Relaxed surfaces of SBF7 (R3m)

Miller indices refer to the conventional cell with roughly a = 5.9 Å, c = 13.2 Å. A slab's termination, or an adsorbate's site, needn't be the most stable one. Unless it was free, the lattice is the bulk crystal's, which may come from another functional.

A (0001) slab (3 B, 21 F and 3 S atoms), relaxed in r2SCAN+rVV10 with the first 9 atoms held:
27
Lattice="5.9827 0 0 -2.9914 5.1812 0 0 0 23.6095" pbc="T T F"
F 0 0 10.878
F -1.141 2.795 10.852
F 1.141 2.795 10.852
F 0 4.772 10.852
S 0 3.454 11.643
B 0 0 12.25
F 0 1.319 12.757
F -1.849 4.522 12.757
F 1.849 4.522 12.757
F 0 1.315 6.791
F 2.991 1.727 6.774
F -1.852 4.523 6.791
F 1.852 4.523 6.791
S 0 0 7.596
B 2.991 1.727 8.15
F 1.849 1.067 8.65
F 4.134 1.067 8.65
F 2.991 3.046 8.65
F 1.853 1.07 14.895
F 4.13 1.07 14.895
F 2.991 3.042 14.895
F 0 3.454 14.886
S 2.991 1.727 15.697
B 0 3.454 16.269
F -1.143 2.794 16.764
F 1.143 2.794 16.764
F 0 4.774 16.764

A (01-15) slab (5 B, 35 F and 5 S atoms), relaxed in r2SCAN+rVV10 with the first 14 atoms held:
45
Lattice="5.9827 0 0 2.9914 9.5389 0 0 0 24.3854" pbc="T T F"
S 2.991 0.533 10.427
F 1.142 1.973 10.982
F 4.841 1.973 10.982
F 5.983 6.62 11.202
F 2.991 6.238 11.353
F 1.85 4.449 12.192
F 4.132 4.449 12.192
F 5.983 8.612 12.343
B 5.983 7.203 12.444
S 2.991 5.381 12.628
F 4.841 6.821 13.183
F 7.125 6.821 13.183
F 2.991 1.929 13.403
F 5.983 1.548 13.554
F 2.991 6.391 6.879
F 5.983 6.182 6.958
F 4.85 4.351 7.743
F 7.115 4.351 7.743
F 2.991 8.402 7.993
B 2.991 7.041 8.086
S 5.983 5.291 8.204
F 4.139 6.619 8.853
F 7.826 6.619 8.853
F 5.983 1.839 8.995
F 2.991 1.389 9.154
F 4.841 9.141 10.002
F 7.124 9.141 10.002
B 5.983 2.386 10.242
F 5.983 3.789 10.199
F 4.131 9.29 14.397
F 7.835 9.29 14.397
B 2.991 2.5 14.645
F 2.991 3.906 14.566
S 5.983 0.69 14.815
F 1.847 2.117 15.393
F 4.136 2.117 15.393
F 2.991 6.941 15.634
F 5.983 6.978 15.748
F 4.857 4.992 16.077
F 7.108 4.992 16.077
S 5.983 5.812 16.72
B 2.991 7.441 16.913
F 2.991 8.834 16.905
F 4.138 6.98 17.619
F 7.827 6.98 17.619
